Relaxed structures: P4/mmm NbIr(100) on I-42d ZnSnP2(110)

4 cells of NbIr(100) on 1 of ZnSnP2(110), with [02-1] along [1-11]; the film is strained by +3.2% and −1.1% in the plane and −1.1% along its normal. The learned potential PET-MAD placed the film on the substrate, for up to three pairs of terminations. DFT then relaxed up to 6 Å on each side of the interface, with the rest of the substrate held and the rest of the film rigid, and the same atoms of each slab alone.

The interface (20 Ir, 20 Nb, 24 P, 12 Sn and 12 Zn atoms), relaxed in r2SCAN+rVV10:
88
Lattice="6.9057 0 0 -2.3148 6.5062 0 0 0 50.4" pbc="T T F"
P 1.235 3.892 7.012
P 5.887 0.788 7.076
Sn 1.399 6.217 7.637
Zn -0.829 3.083 7.67
Zn 2.241 3.29 9.108
P 4.525 3.985 9.163
Sn -2.284 6.495 9.223
P 2.356 0.92 9.334
P 1.199 4.122 11.123
Sn 5.744 3.244 11.239
Zn 1.151 6.502 11.249
P 5.72 0.732 11.322
P 2.25 0.742 13.135
Zn 0 0 13.222
Sn 2.296 3.253 13.222
P 4.646 4.138 13.309
P 5.803 0.884 15.126
Sn 3.453 0 15.213
Zn -1.157 3.253 15.213
P 1.093 3.995 15.3
P 4.546 3.995 17.116
Sn 0 0 17.203
Zn 2.296 3.253 17.203
P 2.351 0.884 17.291
P 1.193 4.138 19.107
Zn 3.453 0 19.194
Sn -1.157 3.253 19.194
P 5.703 0.742 19.281
P 2.25 0.742 21.098
Zn 0 0 21.185
Sn 2.296 3.253 21.185
P 4.646 4.138 21.272
P 5.803 0.884 23.089
Sn 3.453 0 23.176
Zn -1.157 3.253 23.176
P 1.093 3.995 23.263
P 4.544 4.044 25.036
Zn 2.354 3.218 25.11
Sn 6.863 0.043 25.216
P 2.331 0.879 25.256
P 1.297 4.074 27.001
Sn -1.103 3.333 27.074
Zn 1.089 6.427 27.104
P 5.609 0.818 27.303
P -0.039 6.399 29.248
P -1.394 4.508 29.331
Sn 1.814 3.619 29.439
Zn 6.192 0.566 29.561
Ir 1.586 1.343 30.87
Ir -0.65 2.983 30.882
Ir 3.871 4.611 30.878
Ir 1.588 6.169 30.871
Nb 3.902 2.14 32.093
Nb -0.718 5.422 32.21
Nb 6.279 0.476 32.273
Nb 1.497 3.849 32.355
Ir 1.627 1.364 33.665
Ir -0.743 2.936 33.668
Ir 3.88 4.562 33.665
Ir 1.606 6.266 33.663
Nb 6.231 0.509 35.144
Nb 3.903 2.154 35.089
Nb -0.715 5.41 35.078
Nb 1.573 3.797 35.159
Ir 1.598 1.343 36.493
Ir -0.707 2.97 36.493
Ir 3.893 4.596 36.493
Ir 1.588 6.223 36.493
Nb 6.203 0.53 37.904
Nb 3.898 2.156 37.904
Nb 1.593 3.783 37.904
Nb -0.712 5.41 37.904
Ir 1.594 1.342 39.313
Ir -0.711 2.969 39.313
Ir 3.89 4.595 39.313
Ir 1.585 6.222 39.313
Nb 6.196 0.532 40.692
Nb 3.891 2.159 40.692
Nb 1.586 3.785 40.692
Nb -0.719 5.412 40.692
Ir 1.586 1.341 42.232
Ir -0.719 2.968 42.232
Ir 3.882 4.594 42.232
Ir 1.576 6.221 42.232
Nb 6.191 0.528 43.367
Nb 3.886 2.155 43.367
Nb 1.581 3.781 43.367
Nb -0.724 5.408 43.367

The strained slab of P4/mmm NbIr(100) alone (20 Ir and 20 Nb atoms), relaxed in r2SCAN+rVV10:
40
Lattice="6.9057 0 0 -2.3148 6.5062 0 0 0 25.6" pbc="T T F"
Ir 1.592 1.347 6.633
Ir -0.713 2.974 6.633
Ir 3.887 4.6 6.633
Ir 1.582 6.227 6.633
Nb 6.197 0.535 7.762
Nb 3.891 2.162 7.762
Nb 1.586 3.788 7.762
Nb -0.719 5.415 7.762
Ir 1.592 1.345 9.3
Ir -0.714 2.971 9.3
Ir 3.887 4.598 9.3
Ir 1.582 6.225 9.3
Nb 6.198 0.532 10.703
Nb 3.893 2.159 10.703
Nb 1.588 3.785 10.703
Nb -0.717 5.412 10.703
Ir 1.593 1.345 12.117
Ir -0.712 2.971 12.117
Ir 3.889 4.598 12.117
Ir 1.584 6.224 12.117
Nb 6.199 0.532 13.527
Nb 3.893 2.158 13.527
Nb 1.588 3.785 13.527
Nb -0.717 5.411 13.527
Ir 1.59 1.344 14.936
Ir -0.715 2.971 14.936
Ir 3.885 4.597 14.936
Ir 1.58 6.224 14.936
Nb 6.192 0.534 16.315
Nb 3.887 2.16 16.315
Nb 1.582 3.787 16.315
Nb -0.724 5.414 16.315
Ir 1.581 1.343 17.856
Ir -0.724 2.97 17.856
Ir 3.877 4.596 17.856
Ir 1.572 6.223 17.856
Nb 6.187 0.53 18.99
Nb 3.882 2.156 18.99
Nb 1.576 3.783 18.99
Nb -0.729 5.409 18.99

The interface (20 Ir, 20 Nb, 24 P, 12 Sn and 12 Zn atoms), relaxed in r2SCAN+rVV10:
88
Lattice="6.9057 0 0 -2.3148 6.5062 0 0 0 50.4" pbc="T T F"
P 1.235 3.892 6.848
P 5.887 0.788 6.912
Zn -0.829 3.083 7.506
Sn 1.399 6.217 7.473
Zn 2.241 3.29 8.944
P 4.525 3.985 8.999
Sn -2.284 6.495 9.059
P 2.356 0.92 9.17
P 1.199 4.122 10.959
Sn 5.744 3.244 11.075
Zn 1.151 6.502 11.084
P 5.72 0.732 11.158
P 2.25 0.742 12.971
Zn 0 0 13.058
Sn 2.296 3.253 13.058
P 4.646 4.138 13.145
Sn 3.453 0 15.049
P 5.803 0.884 14.962
Zn -1.157 3.253 15.049
P 1.093 3.995 15.136
Sn 0 0 17.039
Zn 2.296 3.253 17.039
P 4.546 3.995 16.952
P 2.351 0.884 17.126
P 1.193 4.138 18.943
Zn 3.453 0 19.03
Sn -1.157 3.253 19.03
P 5.703 0.742 19.117
P 2.25 0.742 20.934
Zn 0 0 21.021
Sn 2.296 3.253 21.021
P 4.646 4.138 21.108
P 5.803 0.884 22.924
Sn 3.453 0 23.012
Zn -1.157 3.253 23.012
P 1.093 3.995 23.099
P 4.524 4.02 24.869
Sn -0.008 0.022 25.047
Zn 2.314 3.248 24.976
P 2.352 0.902 25.079
P 1.216 4.14 26.837
Sn -1.135 3.271 26.897
Zn 1.155 6.502 26.935
P 5.723 0.755 27.188
P 2.444 0.708 28.953
P 5.202 4.291 29.114
Sn 1.712 3.598 29.25
Zn -0.072 0.21 29.266
Nb 1.551 6.266 30.985
Nb 1.712 1.371 31.12
Nb -0.648 3.095 31.068
Nb 3.789 4.531 31.072
Ir 6.21 0.546 32.19
Ir 3.938 2.21 32.41
Ir 1.567 3.836 32.437
Ir -0.725 5.464 32.414
Nb 1.591 6.287 33.793
Nb 1.592 1.4 33.912
Nb -0.721 2.999 33.864
Nb 3.905 4.672 33.891
Ir 6.191 0.585 35.185
Ir 3.89 2.214 35.22
Ir 1.588 3.854 35.217
Ir -0.71 5.468 35.221
Nb 1.59 1.404 36.617
Nb -0.715 3.031 36.617
Nb 3.885 4.657 36.617
Nb 1.58 6.284 36.617
Ir 6.195 0.591 38.028
Ir 3.89 2.218 38.028
Ir 1.585 3.844 38.028
Ir -0.72 5.471 38.028
Nb 1.587 1.406 39.453
Nb -0.719 3.033 39.453
Nb 3.882 4.66 39.453
Nb 1.577 6.286 39.453
Ir 6.19 0.59 40.859
Ir 3.885 2.217 40.859
Ir 1.58 3.843 40.859
Ir -0.725 5.47 40.859
Nb 1.585 1.406 42.393
Nb -0.72 3.033 42.393
Nb 3.88 4.659 42.393
Nb 1.575 6.286 42.393
Ir 6.189 0.587 43.537
Ir 3.884 2.214 43.537
Ir 1.579 3.84 43.537
Ir -0.726 5.467 43.537

The strained slab of P4/mmm NbIr(100) alone (20 Ir and 20 Nb atoms), relaxed in r2SCAN+rVV10:
40
Lattice="6.9057 0 0 -2.3148 6.5062 0 0 0 25.6" pbc="T T F"
Nb 1.632 1.395 6.647
Nb -0.673 3.022 6.647
Nb 3.927 4.648 6.647
Nb 1.622 6.275 6.647
Ir 6.238 0.581 7.815
Ir 3.933 2.208 7.815
Ir 1.628 3.834 7.815
Ir -0.678 5.461 7.815
Nb 1.632 1.394 9.301
Nb -0.673 3.021 9.301
Nb 3.928 4.647 9.301
Nb 1.623 6.274 9.301
Ir 6.239 0.58 10.68
Ir 3.934 2.207 10.68
Ir 1.629 3.833 10.68
Ir -0.676 5.46 10.68
Nb 1.634 1.393 12.072
Nb -0.671 3.02 12.072
Nb 3.93 4.646 12.072
Nb 1.625 6.273 12.072
Ir 6.24 0.58 13.483
Ir 3.935 2.207 13.483
Ir 1.63 3.833 13.483
Ir -0.676 5.46 13.483
Nb 1.631 1.395 14.908
Nb -0.674 3.022 14.908
Nb 3.926 4.649 14.908
Nb 1.621 6.275 14.908
Ir 6.235 0.579 16.314
Ir 3.929 2.206 16.314
Ir 1.624 3.832 16.314
Ir -0.681 5.459 16.314
Nb 1.629 1.395 17.848
Nb -0.676 3.022 17.848
Nb 3.925 4.648 17.848
Nb 1.62 6.275 17.848
Ir 6.234 0.576 18.992
Ir 3.929 2.203 18.992
Ir 1.623 3.829 18.992
Ir -0.682 5.456 18.992
